Relaxed surfaces of In2Ni2O7 (Fd-3m)

Miller indices refer to the conventional cell with roughly a = 9.7 Å. A slab's termination, or an adsorbate's site, needn't be the most stable one. Unless it was free, the lattice is the bulk crystal's, which may come from another functional.

A (110) slab (16 In, 16 Ni and 56 O atoms), relaxed in r2SCAN:
88
Lattice="6.7836 0 0 0 9.5934 0 0 0 27.9071" pbc="T T F"
In 1.696 2.759 7.301
O 3.513 3.574 7.304
O 6.663 3.574 7.304
O 1.04 5.889 7.525
O 2.352 5.889 7.525
Ni 5.088 2.947 7.567
O 5.088 5.508 8.634
O 1.696 1.196 8.651
O 5.088 1.638 8.748
O 5.088 8.455 8.741
Ni 0.07 4.792 8.841
Ni 3.322 4.792 8.841
O 1.696 8.139 8.93
O 1.696 4.007 9.101
In 0.032 9.479 9.138
In 3.359 9.479 9.138
O 3.738 3.579 10.236
O 6.438 3.579 10.236
O 0.293 6.014 10.199
O 3.099 6.014 10.199
In 5.088 7.008 10.271
Ni 5.088 2.383 10.544
In 1.696 2.328 10.599
Ni 1.696 7.223 10.578
O 3.673 1.182 10.873
O 6.503 1.182 10.873
O 0.261 8.31 10.993
O 3.131 8.31 10.993
O 5.088 3.149 12.25
In 3.395 4.797 12.225
In 6.78 4.797 12.225
O 5.088 6.019 12.162
O 1.696 6.383 12.245
O 1.696 0.744 12.279
O 1.696 3.575 12.259
O 5.088 8.86 12.317
Ni 0 9.589 12.314
Ni 3.392 9.589 12.314
O 3.676 1.215 13.677
O 6.5 1.215 13.677
O 0.308 8.409 13.692
O 3.084 8.409 13.692
Ni 1.696 7.188 13.95
In 5.088 7.227 13.879
In 1.696 2.43 14.028
Ni 5.088 2.391 13.957
O 3.7 3.612 14.215
O 6.476 3.612 14.215
O 0.284 6.011 14.23
O 3.108 6.011 14.23
O 1.696 4.064 15.59
Ni 0 4.792 15.593
Ni 3.392 4.792 15.593
O 5.088 5.541 15.628
O 5.088 8.372 15.648
In 0.003 0 15.682
In 3.389 0 15.682
O 1.696 1.222 15.745
O 5.088 1.586 15.662
O 1.696 7.945 15.657
O 3.653 3.514 16.915
O 6.522 3.514 16.915
O 0.281 5.979 17.034
O 3.111 5.979 17.034
Ni 5.088 2.426 17.329
In 5.088 7.124 17.308
Ni 1.696 7.179 17.363
In 1.696 2.211 17.636
O 3.685 1.217 17.708
O 6.49 1.217 17.708
O 0.346 8.376 17.671
O 3.046 8.376 17.671
In 3.424 4.682 18.769
In 6.751 4.682 18.769
O 5.088 8.804 18.806
O 5.088 3.342 18.978
Ni 3.462 9.589 19.066
Ni 6.714 9.589 19.066
O 1.696 3.658 19.166
O 1.696 6.435 19.159
O 1.696 0.711 19.273
O 5.088 5.993 19.256
Ni 1.696 7.744 20.34
O 4.431 1.093 20.382
O 5.744 1.093 20.382
In 5.088 7.555 20.606
O 0.121 8.371 20.604
O 3.271 8.371 20.604

A (110) slab (16 In, 16 Ni and 56 O atoms), relaxed in r2SCAN:
88
Lattice="6.7836 0 0 0 9.5934 0 0 0 28.5129" pbc="T T F"
O 0.212 5.99 7.27
O 3.18 5.99 7.27
In 5.088 7.236 7.61
Ni 1.696 7.103 7.699
O 0.354 8.351 7.856
O 3.038 8.351 7.856
O 1.696 3.564 8.987
O 5.088 8.948 8.98
O 5.088 3.238 9.057
In 3.417 4.694 9.062
In 6.758 4.694 9.062
O 1.696 0.606 9.215
Ni 0.054 9.487 9.226
Ni 3.338 9.487 9.226
O 5.088 5.995 9.29
O 1.696 6.346 9.291
O 3.682 1.244 10.48
O 6.494 1.244 10.48
O 0.248 8.375 10.612
O 3.144 8.375 10.612
In 1.696 2.39 10.677
Ni 5.088 2.477 10.788
Ni 1.696 7.198 10.936
In 5.088 7.082 10.997
O 3.681 3.637 11.143
O 6.494 3.637 11.143
O 0.321 6.032 11.249
O 3.07 6.032 11.249
O 1.696 1.253 12.48
O 5.088 1.672 12.516
In 3.417 0.09 12.551
In 6.758 0.09 12.551
O 1.696 4.044 12.559
Ni 0.014 4.807 12.583
Ni 3.378 4.807 12.583
O 5.088 5.563 12.626
O 1.696 8.003 12.584
O 5.088 8.425 12.58
O 3.691 3.608 13.953
O 6.485 3.608 13.953
O 0.309 6.006 13.986
O 3.083 6.006 13.986
In 1.696 2.448 14.194
Ni 5.088 2.42 14.232
Ni 1.696 7.216 14.281
In 5.088 7.245 14.319
O 3.701 1.21 14.527
O 6.475 1.21 14.527
O 0.299 8.404 14.56
O 3.093 8.404 14.56
Ni 3.405 0.01 15.93
Ni 6.77 0.01 15.93
O 1.696 0.766 15.887
O 5.088 3.207 15.929
O 1.696 3.628 15.933
In 0.026 4.887 15.962
In 3.366 4.887 15.962
O 5.088 6.05 16.033
O 1.696 6.469 15.997
O 5.088 8.84 15.954
O 3.713 1.235 17.264
O 6.462 1.235 17.264
O 0.289 8.434 17.37
O 3.103 8.434 17.37
In 1.696 2.286 17.516
Ni 5.088 2.401 17.577
Ni 1.696 7.274 17.725
In 5.088 7.186 17.835
O 3.64 3.579 17.901
O 6.536 3.579 17.901
O 0.29 6.041 18.033
O 3.102 6.041 18.033
O 1.696 1.198 19.223
O 5.088 1.549 19.222
Ni 3.446 4.69 19.287
Ni 6.729 4.69 19.287
O 5.088 5.403 19.298
O 1.696 4.151 19.533
O 1.696 8.035 19.456
O 5.088 8.361 19.526
In 0.026 9.491 19.451
In 3.366 9.491 19.451
O 3.745 3.554 20.657
O 6.43 3.554 20.657
Ni 5.088 2.306 20.813
In 1.696 2.439 20.903
O 3.604 1.193 21.243
O 6.571 1.193 21.243

A (111) slab (16 In, 16 Ni and 56 O atoms), relaxed in r2SCAN with the first 38 atoms held:
88
Lattice="6.7836 0 0 0 11.7495 0 0 0 25.4175" pbc="T T F"
In 1.696 0.979 10.879
Ni 5.088 0.979 10.879
Ni 0 3.916 10.879
Ni 3.392 3.916 10.879
Ni 1.696 6.854 10.879
In 5.088 6.854 10.879
Ni 0 9.791 10.879
Ni 3.392 9.791 10.879
O 1.696 3.287 11.324
O 0.303 5.7 11.324
O 3.089 5.7 11.324
O 5.088 9.162 11.324
O 3.695 11.575 11.324
O 6.481 11.575 11.324
O 5.088 1.329 12.709
O 3.695 3.742 12.709
O 6.481 3.742 12.709
O 1.696 7.204 12.709
O 0.303 9.616 12.709
O 3.089 9.616 12.709
O 1.696 0.979 12.956
O 5.088 6.854 12.956
In 0 0 13.648
In 3.392 0 13.648
In 1.696 2.937 13.648
Ni 5.088 2.937 13.648
In 0 5.875 13.648
In 3.392 5.875 13.648
Ni 1.696 8.812 13.648
In 5.088 8.812 13.648
O 1.696 4.896 14.341
O 5.088 10.77 14.341
O 3.695 2.133 14.588
O 6.481 2.133 14.588
O 5.088 4.546 14.588
O 0.303 8.008 14.588
O 3.089 8.008 14.588
O 1.696 10.421 14.588
O 5.101 2.953 7.227
O 5.004 9.08 7.214
O 3.57 11.578 7.171
O 1.717 3.134 7.303
O 1.669 8.792 7.3
In 3.419 1.857 8.001
Ni 4.984 10.763 8.111
In 6.764 2.126 8.221
In 3.364 7.969 8.207
In 6.698 8.131 8.183
In 1.866 10.683 8.202
Ni 1.743 4.676 8.266
In 5.064 4.701 8.32
O 5.095 6.729 8.59
O 1.578 0.903 8.763
O 5.177 0.665 8.923
O 1.753 6.413 8.883
O 3.233 4.099 9.015
O 0.167 4.192 9.015
O 6.534 10.152 8.957
O 3.689 9.95 9.119
O 3.689 2.12 10.405
O 0.286 8.007 10.377
O 3.103 7.988 10.43
O 6.479 2.152 10.451
O 5.086 4.564 10.54
O 1.701 10.407 10.463
O 1.699 2.62 15.909
O 0.285 0.149 15.95
O 3.088 0.143 16.041
O 3.683 6.027 16.043
O 6.488 6.012 15.965
O 5.05 8.491 15.967
Ni 0.038 1.946 16.423
Ni 3.369 1.957 16.447
Ni 5.103 4.808 16.37
Ni 6.738 7.819 16.448
Ni 3.324 7.851 16.37
Ni 1.66 10.701 16.365
In 1.698 4.91 16.502
In 5.075 10.804 16.507
O 3.709 3.744 16.893
O 6.503 3.73 16.916
O 1.704 7.179 16.89
O 0.262 9.648 16.887
O 3.033 9.588 16.87
O 5.103 1.277 16.96
O 1.258 1.258 17.994
O 6.1 7.47 18.012
O 2.398 1.833 18.125

A (331) slab (20 In, 20 Ni and 70 O atoms), relaxed in r2SCAN with the first 42 atoms held:
110
Lattice="6.7836 0 0 3.3918 14.7844 0 0 0 25.3444" pbc="T T F"
O 5.088 5.419 10.825
Ni 3.392 4.669 11.002
Ni 6.784 4.669 11.002
Ni 5.088 12.061 11.002
In 8.479 12.061 11.002
O 1.696 3.918 11.179
O 3.695 10.963 11.572
O 6.481 10.963 11.572
O 5.088 1.584 11.729
O 1.696 1.167 11.827
In 0 0 12.102
In 3.392 0 12.102
O 3.089 6.156 12.083
O 7.086 6.156 12.083
Ni 1.696 7.392 12.102
In 5.088 7.392 12.102
O 3.089 8.629 12.122
O 7.086 8.629 12.122
O 8.479 13.617 12.377
O 5.088 13.2 12.476
O 3.695 3.821 12.633
O 6.481 3.821 12.633
O 8.479 10.866 13.026
In 1.696 2.723 13.203
Ni 5.088 2.723 13.203
Ni 3.392 10.116 13.203
Ni 6.784 10.116 13.203
O 5.088 9.365 13.38
O 3.695 1.626 13.773
O 6.481 1.626 13.773
O 1.696 7.031 13.93
O 5.088 6.614 14.028
In 3.392 5.447 14.303
In 6.784 5.447 14.303
O 3.695 11.602 14.283
O 6.481 11.602 14.283
Ni 5.088 12.839 14.303
In 8.479 12.839 14.303
O 3.695 14.076 14.323
O 6.481 14.076 14.323
O 1.696 4.28 14.578
O 5.088 3.863 14.677
O 1.673 5.477 7.312
O 5.091 4.879 7.38
O 5.681 0.536 7.598
O 3.602 10.316 7.63
O 6.51 10.331 7.601
In 8.459 11.508 7.725
O 3.647 12.716 7.65
O 6.404 12.695 7.728
O 1.724 2.727 7.814
In 3.244 4.131 7.83
In 6.916 4.066 7.842
Ni 5.03 11.471 7.828
O 5.49 1.778 8.013
O 3.151 7.621 8.187
O 7.01 7.63 8.186
In 5.093 6.59 8.715
O 5.063 14.766 8.661
Ni 1.684 6.622 8.814
Ni 3.347 14.087 8.834
Ni 6.683 13.993 8.897
O 8.43 13.302 9.022
O 3.096 5.576 9.445
O 7.071 5.558 9.435
O 5.088 10.934 9.537
In 3.351 9.255 9.623
In 6.794 9.267 9.604
O 8.464 10.523 9.616
In 1.729 1.927 9.775
O 3.74 3.181 9.827
O 3.676 0.719 9.897
Ni 5.124 1.9 9.904
O 6.486 3.175 9.877
O 6.504 0.692 10.007
O 5.08 8.195 10.158
O 8.47 7.788 10.264
O 3.698 13.127 10.415
O 6.476 13.154 10.471
O 7.075 9.2 14.779
O 3.087 9.274 14.824
O 1.714 1.541 15.269
Ni 3.397 0.764 15.436
Ni 6.803 0.831 15.394
Ni 8.491 8.212 15.422
In 5.044 8.256 15.388
O 5.109 0.084 15.51
O 3.169 7.131 16.022
O 7 7.136 16.028
O 5.171 12.369 16.163
In 6.808 10.693 16.319
O 8.348 12.114 16.29
Ni 5.072 3.388 16.411
O 6.475 2.269 16.498
In 1.705 3.415 16.549
In 3.351 10.861 16.518
O 3.724 2.193 16.56
O 3.641 4.559 16.579
O 6.5 4.583 16.568
O 8.486 9.422 16.902
O 5.076 9.713 16.89
O 0.34 0.163 17.121
O 6.507 14.51 17.107
Ni 4.909 13.633 17.36
In 8.615 13.885 17.401
Ni 3.403 6.089 17.494
Ni 6.747 6.098 17.486
O 1.682 5.533 17.799
O 5.075 6.462 17.914
O 3.522 12.666 18.029

A (211) slab (24 In, 24 Ni and 84 O atoms), relaxed in r2SCAN:
132
Lattice="6.7836 0 0 0 16.6163 0 0 0 26.0895" pbc="T T F"
O 0.213 5.285 6.741
O 0.9 4.105 6.807
O 3.011 5.88 6.996
O 4.719 15.186 7.292
In 3.583 0.268 7.418
O 3.037 2.223 7.399
O 4.844 7.426 7.806
Ni 3.095 7.439 7.87
O 5.136 11.909 7.9
In 4.993 5.254 8.021
O 1.724 11.866 8.032
O 1.823 15.85 8.002
Ni 1.643 5.195 8.05
Ni 5.067 13.689 8.139
In 1.717 13.876 8.4
O 5.117 3.174 8.542
O 3.066 8.97 8.849
O 0.308 8.916 8.88
O 3.019 4.503 9.033
In 0.046 11.077 9.062
In 3.389 11.146 9.104
Ni 3.406 2.709 9.156
O 0.297 4.638 9.167
O 1.982 6.758 9.161
O 6.512 13.518 9.219
O 6.395 0.992 9.304
Ni 6.725 2.801 9.272
O 3.679 13.476 9.261
O 3.722 0.92 9.455
O 1.68 2.292 9.768
In 5.248 8.281 9.913
In 1.555 0.057 9.965
Ni 1.691 8.448 10.04
O 5.072 6.174 10.054
O 5.077 10.363 10.104
Ni 5.124 0.075 10.237
O 1.701 10.198 10.458
O 1.705 14.345 10.534
O 3.749 15.669 10.932
O 6.501 15.71 10.903
O 3.704 3.223 10.959
O 6.481 3.187 11.02
In 3.399 5.595 11.094
Ni 3.423 13.86 11.104
Ni 6.775 13.866 11.086
In 6.674 5.528 11.194
O 0.362 7.791 11.198
O 3.083 7.849 11.215
O 0.305 12.036 11.223
O 3.091 12.033 11.243
O 5.097 13.371 11.698
O 5.093 0.96 11.83
O 1.695 0.685 12.017
O 1.688 4.899 12.033
Ni 1.694 11.09 12.043
In 1.751 2.779 12.052
Ni 5.069 2.784 12.131
In 5.103 11.009 12.057
O 5.058 4.607 12.45
O 5.109 8.721 12.396
O 0.306 10.129 12.847
O 3.092 10.133 12.837
O 0.272 14.282 12.845
O 3.118 14.257 12.852
Ni 3.406 8.312 13.035
In 3.398 16.579 13.004
In 0.007 0.037 13.086
Ni 0.015 8.305 13.054
O 3.664 2.334 13.245
O 6.509 2.359 13.237
O 3.698 6.487 13.242
O 6.483 6.483 13.252
O 1.667 12.009 13.639
O 1.718 7.895 13.693
Ni 5.086 5.527 14.046
In 1.711 5.607 14.033
Ni 1.677 13.832 13.959
In 5.143 13.838 14.037
O 5.08 11.717 14.057
O 5.087 15.932 14.072
O 1.702 15.656 14.259
O 1.706 3.245 14.392
O 6.482 4.583 14.847
O 3.697 4.58 14.867
O 3.754 8.825 14.891
O 6.475 8.768 14.875
In 3.282 11.088 14.896
Ni 0.031 2.756 14.985
Ni 3.383 2.75 15.003
In 0.007 11.022 14.996
O 0.312 13.394 15.131
O 3.089 13.43 15.069
O 0.358 0.947 15.157
O 3.11 0.907 15.187
O 5.097 2.271 15.555
O 5.093 6.418 15.631
Ni 1.733 16.541 15.853
O 1.685 6.253 15.986
Ni 5.083 8.169 16.05
O 1.68 10.442 16.036
In 4.947 16.559 16.125
In 1.857 8.335 16.177
O 5.072 14.324 16.322
O 0.33 15.697 16.635
O 0.287 3.14 16.828
Ni 3.333 13.815 16.818
O 3.004 15.624 16.785
O 3.12 3.099 16.87
O 5.374 9.859 16.929
O 3.689 11.979 16.922
Ni 0.014 13.908 16.934
In 3.437 5.539 17.027
In 6.781 5.47 16.986
O 6.411 12.113 17.057
O 6.457 7.646 17.24
O 3.7 7.7 17.21
O 1.726 13.442 17.547
In 5.109 2.741 17.69
Ni 1.675 2.927 17.951
Ni 5.035 11.421 18.039
O 5.215 0.766 18.088
O 5.116 4.75 18.058
In 1.601 11.362 18.068
O 1.744 4.707 18.19
Ni 6.487 9.177 18.22
O 1.452 9.19 18.283
O 6.429 14.393 18.691
In 0.191 16.348 18.672
O 1.327 1.43 18.797
O 6.403 10.736 19.094
O 3.605 11.332 19.348
O 4.292 12.512 19.282
